Relaxed structures: Fm-3m LaMg3(100) on Fd-3m La2Sn2O7(100)

2 cells of LaMg3(100) on 1 of La2Sn2O7(100), with [010] along [011]; the film is strained by +1.3% and +1.3% in the plane and −1.2% along its normal. The learned potential PET-MAD placed the film on the substrate, for up to three pairs of terminations. DFT then relaxed up to 6 Å on each side of the interface, with the rest of the substrate held and the rest of the film rigid, and the same atoms of each slab alone.

The interface (22 La, 24 Mg, 49 O and 14 Sn atoms), relaxed in r2SCAN+rVV10:
109
Lattice="7.5693 0 0 0 7.5693 0 0 0 48" pbc="T T F"
O 2.099 5.888 6.517
O 5.457 5.877 6.509
La 7.564 5.438 7.355
Sn 3.781 5.92 7.527
O 3.782 0.034 8.709
O 7.566 7.157 8.862
O 2.341 5.162 8.998
O 5.231 5.166 8.997
O 0 3.719 9.45
La 1.871 7.433 10.082
La 5.694 7.432 10.082
Sn 1.823 3.87 10.389
Sn 5.745 3.87 10.387
O 3.784 3.662 11.117
O 1.549 2.185 11.478
O 6.021 2.187 11.478
O 3.783 7.54 11.588
O 1.559 5.381 11.672
O 6.011 5.38 11.671
O 7.566 0.009 12.104
Sn 0 1.873 12.911
La 3.784 1.853 12.885
La 3.785 5.713 12.945
Sn 0 5.726 12.977
O 0 3.785 13.787
O 1.554 1.554 14.265
O 6.015 1.554 14.265
O 3.785 3.785 14.265
O 1.554 6.015 14.265
O 6.015 6.015 14.265
O 3.785 0 14.743
Sn 1.892 0 15.603
Sn 5.677 0 15.603
La 1.892 3.785 15.603
La 5.677 3.785 15.603
O 0 0 16.463
O 2.23 1.554 16.941
O 5.339 1.554 16.941
O 0 3.785 16.941
O 2.23 6.015 16.941
O 5.339 6.015 16.941
O 3.785 3.785 17.419
La 0 1.892 18.279
Sn 3.785 1.892 18.279
La 0 5.677 18.279
Sn 3.785 5.677 18.279
O 3.785 0 19.139
O 0 0 19.617
O 2.23 2.23 19.617
O 5.339 2.23 19.617
O 2.23 5.339 19.617
O 5.339 5.339 19.617
O 0 3.785 20.095
Sn 1.895 3.782 20.948
Sn 5.661 3.804 20.942
La 1.931 7.516 20.931
La 5.646 7.501 20.94
O 3.775 3.791 21.742
O 1.548 2.201 22.303
O 6.027 2.256 22.256
O 1.584 5.301 22.347
O 3.797 7.432 22.294
O 5.955 5.307 22.395
O 0.029 7.539 22.681
La 3.806 1.952 23.455
Sn 7.523 1.785 23.55
Sn 0.01 5.69 23.637
La 3.658 5.725 23.953
O 5.905 1.419 24.834
O 3.84 3.612 25.013
O 3.337 0.301 25.109
O 0.7 2.781 25.132
O 5.185 5.837 25.937
La 6.082 3.65 26.043
Sn 5.005 0.259 26.385
La 2.372 2.818 26.786
O 2.296 4.924 27.523
O 4.567 3.254 27.712
La 4.248 5.449 28.565
Mg 0.883 5.459 28.788
Mg 4.717 1.793 29.032
Mg 6.837 0.104 30.209
Mg 2.351 0.304 30.257
Mg 6.998 3.259 30.263
Mg 2.501 3.352 30.688
La 4.733 1.651 32.299
Mg 4.661 5.46 32.266
La 0.855 5.592 32.26
Mg 0.842 1.668 32.568
Mg 2.778 3.597 34.183
Mg 6.562 3.597 34.183
Mg 2.778 7.381 34.183
Mg 6.562 7.381 34.183
La 0.885 1.704 36.029
Mg 4.67 1.704 36.029
Mg 0.885 5.489 36.029
La 4.67 5.489 36.029
Mg 2.782 3.595 37.82
Mg 6.568 3.598 37.82
Mg 2.783 7.382 37.82
Mg 6.567 7.38 37.82
La 4.672 1.704 39.631
La 0.887 5.489 39.631
Mg 0.889 1.702 39.671
Mg 4.673 5.487 39.671
Mg 2.785 3.601 41.569
Mg 6.561 3.589 41.567
Mg 2.777 7.374 41.567
Mg 6.57 7.386 41.569

The strained slab of Fm-3m LaMg3(100) alone (8 La and 24 Mg atoms), relaxed in r2SCAN+rVV10:
32
Lattice="7.5693 0 0 0 7.5693 0 0 0 25.92" pbc="T T F"
La 0.895 1.676 6.454
La 4.681 5.462 6.454
Mg 4.683 1.676 6.698
Mg 0.897 5.462 6.698
Mg 2.788 3.568 8.34
Mg 6.572 3.57 8.345
Mg 2.787 7.354 8.342
Mg 6.573 7.353 8.347
Mg 0.897 1.677 10.139
Mg 4.679 5.46 10.139
La 4.681 1.676 10.215
La 0.898 5.46 10.215
Mg 2.789 3.568 12.019
Mg 6.574 3.568 12.019
Mg 2.789 7.353 12.019
Mg 6.574 7.353 12.019
La 0.897 1.676 13.865
Mg 4.682 1.676 13.865
Mg 0.897 5.46 13.865
La 4.682 5.46 13.865
Mg 2.794 3.567 15.655
Mg 6.579 3.569 15.656
Mg 2.795 7.354 15.656
Mg 6.578 7.351 15.655
Mg 0.9 1.673 17.507
La 4.684 1.676 17.467
La 0.899 5.461 17.467
Mg 4.685 5.458 17.507
Mg 2.797 3.573 19.404
Mg 6.573 3.561 19.403
Mg 2.788 7.345 19.403
Mg 6.582 7.357 19.404

The interface (22 La, 24 Mg, 49 O and 14 Sn atoms), relaxed in r2SCAN+rVV10:
109
Lattice="7.5693 0 0 0 7.5693 0 0 0 46.08" pbc="T T F"
Sn 3.788 1.858 6.509
La 7.564 5.153 6.538
O 3.788 7.557 7.069
O 7.568 7.235 7.299
O 2.194 2.33 7.548
O 5.38 2.328 7.552
O 1.998 5.298 7.592
O 5.567 5.295 7.593
O 0 3.703 8.337
La 1.86 7.494 8.634
La 5.706 7.495 8.64
Sn 1.9 3.805 8.979
Sn 5.671 3.805 8.981
O 3.785 3.799 9.784
O 3.782 7.556 10.103
O 1.6 2.229 10.272
O 5.968 2.231 10.274
O 1.589 5.351 10.303
O 5.979 5.352 10.301
O 7.565 0.002 10.662
Sn -0.001 1.875 11.534
La 3.782 1.855 11.499
La 3.783 5.716 11.523
Sn 0 5.702 11.556
O 0 3.785 12.419
O 1.554 1.554 12.898
O 6.015 1.554 12.898
O 3.785 3.785 12.898
O 1.554 6.015 12.898
O 6.015 6.015 12.898
O 3.785 0 13.376
Sn 1.892 0 14.235
Sn 5.677 0 14.235
La 1.892 3.785 14.235
La 5.677 3.785 14.235
O 0 0 15.096
O 2.23 1.554 15.574
O 5.339 1.554 15.574
O 0 3.785 15.574
O 2.23 6.015 15.574
O 5.339 6.015 15.574
O 3.785 3.785 16.052
La 0 1.892 16.912
Sn 3.785 1.892 16.912
La 0 5.677 16.912
Sn 3.785 5.677 16.912
O 3.785 0 17.772
O 0 0 18.25
O 2.23 2.23 18.25
O 5.339 2.23 18.25
O 2.23 5.339 18.25
O 5.339 5.339 18.25
O 0 3.785 18.728
La 5.652 0.001 19.509
La 1.921 7.567 19.498
Sn 1.891 3.786 19.55
Sn 5.676 3.785 19.555
O 3.781 3.79 20.443
O 1.556 2.23 20.911
O 6.012 2.243 20.935
O 1.565 5.331 20.945
O 3.785 7.551 20.906
O 6 5.324 20.956
O 7.562 7.566 21.468
Sn 0.006 1.889 22.219
La 3.753 1.898 22.199
La 3.768 5.664 22.222
Sn 7.567 5.684 22.229
O 0.052 3.788 23.065
O 1.556 1.676 23.617
O 6.012 1.671 23.646
O 3.758 3.754 23.737
O 1.522 5.907 23.68
O 6.038 5.891 23.7
O 3.693 0.016 23.809
La 5.837 3.758 24.709
La 1.799 3.79 24.858
Sn 1.925 7.562 24.947
La 5.496 0.005 25.18
Mg 0.616 1.128 27.158
Mg 4.225 4.963 27.273
Mg 3.013 2.491 28.286
Mg 6.287 2.952 28.302
Mg 6.824 6.209 28.331
Mg 2.527 6.8 28.472
Mg 4.608 0.881 30.45
La 0.711 0.969 30.445
Mg 0.838 4.654 30.468
La 4.565 4.72 30.476
Mg 2.675 2.815 32.295
Mg 6.46 2.815 32.295
Mg 2.675 6.599 32.295
Mg 6.46 6.599 32.295
Mg 0.783 0.923 34.141
La 4.567 0.923 34.141
La 0.783 4.707 34.141
Mg 4.567 4.707 34.141
Mg 2.68 2.816 35.932
Mg 6.464 2.814 35.931
Mg 2.679 6.598 35.931
Mg 6.465 6.601 35.932
La 0.785 0.923 37.743
La 4.569 4.707 37.743
Mg 4.571 0.92 37.783
Mg 0.786 4.705 37.783
Mg 2.674 2.808 39.679
Mg 6.467 2.82 39.68
Mg 2.683 6.604 39.68
Mg 6.458 6.592 39.679

The slab of Fd-3m La2Sn2O7(100) alone (14 La, 49 O and 14 Sn atoms), relaxed in r2SCAN+rVV10:
77
Lattice="7.5693 0 0 0 7.5693 0 0 0 32" pbc="T T F"
Sn 3.788 1.858 6.958
La 7.564 5.153 6.987
O 3.788 7.557 7.518
O 7.568 7.235 7.748
O 2.194 2.33 7.996
O 5.38 2.328 8.001
O 1.998 5.298 8.041
O 5.567 5.295 8.042
O 0 3.703 8.786
La 1.86 7.494 9.083
La 5.706 7.495 9.089
Sn 1.9 3.805 9.428
Sn 5.671 3.805 9.43
O 3.785 3.799 10.233
O 3.782 7.556 10.552
O 1.6 2.229 10.721
O 5.968 2.231 10.723
O 5.979 5.352 10.75
O 1.589 5.351 10.752
O 7.565 0.002 11.111
La 3.782 1.855 11.948
Sn -0.001 1.875 11.983
Sn 0 5.702 12.005
La 3.783 5.716 11.972
O 0 3.785 12.868
O 1.554 1.554 13.346
O 6.015 1.554 13.346
O 3.785 3.785 13.346
O 1.554 6.015 13.346
O 6.015 6.015 13.346
O 3.785 0 13.824
Sn 1.892 0 14.684
Sn 5.677 0 14.684
La 1.892 3.785 14.684
La 5.677 3.785 14.684
O 0 0 15.544
O 2.23 1.554 16.023
O 5.339 1.554 16.023
O 0 3.785 16.023
O 2.23 6.015 16.023
O 5.339 6.015 16.023
O 3.785 3.785 16.501
La 0 1.892 17.361
Sn 3.785 1.892 17.361
La 0 5.677 17.361
Sn 3.785 5.677 17.361
O 3.785 0 18.221
O 0 0 18.699
O 2.23 2.23 18.699
O 5.339 2.23 18.699
O 2.23 5.339 18.699
O 5.339 5.339 18.699
O 0 3.785 19.177
La 5.555 0 19.917
Sn 5.682 3.784 20.015
La 1.933 0.001 20.081
Sn 1.911 3.785 20.058
O 3.825 3.784 20.915
O 6.062 2.099 21.241
O 6.062 5.471 21.24
O 3.807 0 21.386
O 1.551 2.209 21.388
O 1.551 5.361 21.388
O 0.569 0 22.485
Sn 7.513 1.94 22.654
Sn 7.512 5.63 22.653
La 3.895 1.935 22.872
La 3.894 5.632 22.868
O 7.488 3.786 23.223
O 5.966 1.749 23.972
O 5.963 5.823 23.969
O 4.117 3.785 24.247
O 3.402 7.567 24.213
Sn 1.493 0 24.494
O 1.123 1.873 24.497
O 1.114 5.699 24.503
La 6.15 3.787 25.077

The interface (22 La, 24 Mg, 49 O and 14 Sn atoms), relaxed in r2SCAN+rVV10:
109
Lattice="7.5693 0 0 0 7.5693 0 0 0 46.08" pbc="T T F"
Sn 3.788 1.858 6.667
La 7.564 5.153 6.696
O 3.788 7.557 7.227
O 7.568 7.235 7.457
O 2.194 2.33 7.706
O 5.38 2.328 7.71
O 1.998 5.298 7.75
O 5.567 5.295 7.751
O 0 3.703 8.495
La 1.86 7.494 8.793
La 5.706 7.495 8.798
Sn 1.9 3.805 9.137
Sn 5.671 3.805 9.14
O 3.785 3.799 9.942
O 3.782 7.556 10.261
O 1.6 2.229 10.431
O 5.968 2.231 10.432
O 1.589 5.351 10.461
O 5.979 5.352 10.459
O 7.565 0.002 10.82
Sn -0.001 1.875 11.692
La 3.782 1.855 11.657
Sn 0 5.702 11.715
La 3.783 5.716 11.681
O 0 3.785 12.578
O 1.554 1.554 13.056
O 6.015 1.554 13.056
O 3.785 3.785 13.056
O 1.554 6.015 13.056
O 6.015 6.015 13.056
O 3.785 0 13.534
Sn 1.892 0 14.394
Sn 5.677 0 14.394
La 1.892 3.785 14.394
La 5.677 3.785 14.394
O 0 0 15.254
O 2.23 1.554 15.732
O 5.339 1.554 15.732
O 0 3.785 15.732
O 2.23 6.015 15.732
O 5.339 6.015 15.732
O 3.785 3.785 16.21
La 0 1.892 17.07
Sn 3.785 1.892 17.07
La 0 5.677 17.07
Sn 3.785 5.677 17.07
O 3.785 0 17.93
O 0 0 18.408
O 2.23 2.23 18.408
O 5.339 2.23 18.408
O 2.23 5.339 18.408
O 5.339 5.339 18.408
O 0 3.785 18.886
La 1.918 0 19.669
La 5.65 0 19.665
Sn 1.89 3.784 19.716
Sn 5.679 3.784 19.711
O 3.786 3.784 20.588
O 3.784 0 21.054
O 1.568 2.239 21.109
O 6.008 2.243 21.098
O 1.568 5.33 21.108
O 6.008 5.326 21.098
O 7.562 0 21.617
La 3.795 1.911 22.364
Sn 7.566 1.88 22.395
La 3.795 5.657 22.364
Sn 7.566 5.689 22.395
O 0.057 3.784 23.207
O 6.053 1.68 23.829
O 6.053 5.888 23.83
O 3.835 -0.001 23.948
O 1.517 1.645 23.854
O 3.674 3.784 23.852
O 1.518 5.923 23.852
Mg 1.744 3.784 24.309
Mg 5.625 0 24.752
La 5.771 3.784 24.856
Sn 2.128 7.568 25.012
Mg 0.907 2.121 26.779
Mg 0.906 5.443 26.781
La 3.043 7.566 28.2
Mg 6.631 7.566 28.343
Mg 3 3.781 28.448
La 6.514 3.78 28.606
Mg 1.056 1.822 30.154
Mg 1.056 5.739 30.153
Mg 4.702 1.793 30.313
Mg 4.703 5.768 30.312
La 2.88 3.781 32.049
Mg 6.665 3.781 32.049
Mg 2.88 7.565 32.049
La 6.665 7.565 32.049
Mg 0.988 1.888 33.894
Mg 4.773 1.888 33.894
Mg 0.988 5.673 33.894
Mg 4.773 5.673 33.894
Mg 2.884 3.782 35.725
La 6.66 3.783 35.677
La 2.876 7.568 35.677
Mg 6.668 7.567 35.725
Mg 0.995 1.896 37.523
Mg 4.771 1.888 37.521
Mg 0.986 5.673 37.521
Mg 4.78 5.681 37.523
Mg 6.665 3.78 39.151
Mg 2.88 7.564 39.151
La 6.665 0.001 39.412
La 2.881 3.786 39.412

The strained slab of Fm-3m LaMg3(100) alone (8 La and 24 Mg atoms), relaxed in r2SCAN+rVV10:
32
Lattice="7.5693 0 0 0 7.5693 0 0 0 25.92" pbc="T T F"
Mg 0.965 1.889 6.538
Mg 4.745 1.881 6.538
Mg 0.961 5.666 6.538
Mg 4.75 5.674 6.538
Mg 2.856 3.778 8.41
Mg 6.641 7.562 8.41
La 6.639 3.778 8.521
La 2.854 7.562 8.521
Mg 0.963 1.886 10.262
Mg 4.747 1.884 10.262
Mg 0.962 5.669 10.262
Mg 4.747 5.671 10.262
La 2.855 3.778 12.05
Mg 6.639 3.778 12.05
Mg 2.855 7.562 12.05
La 6.639 7.562 12.05
Mg 0.962 1.885 13.895
Mg 4.747 1.885 13.895
Mg 0.962 5.67 13.895
Mg 4.747 5.67 13.895
Mg 2.858 3.779 15.726
La 6.635 3.78 15.678
La 2.85 7.565 15.678
Mg 6.643 7.564 15.726
Mg 0.97 1.893 17.524
Mg 4.746 1.885 17.522
Mg 0.961 5.67 17.522
Mg 4.754 5.678 17.524
Mg 6.639 3.777 19.152
Mg 2.854 7.561 19.152
La 2.855 3.783 19.413
La 6.64 7.568 19.413
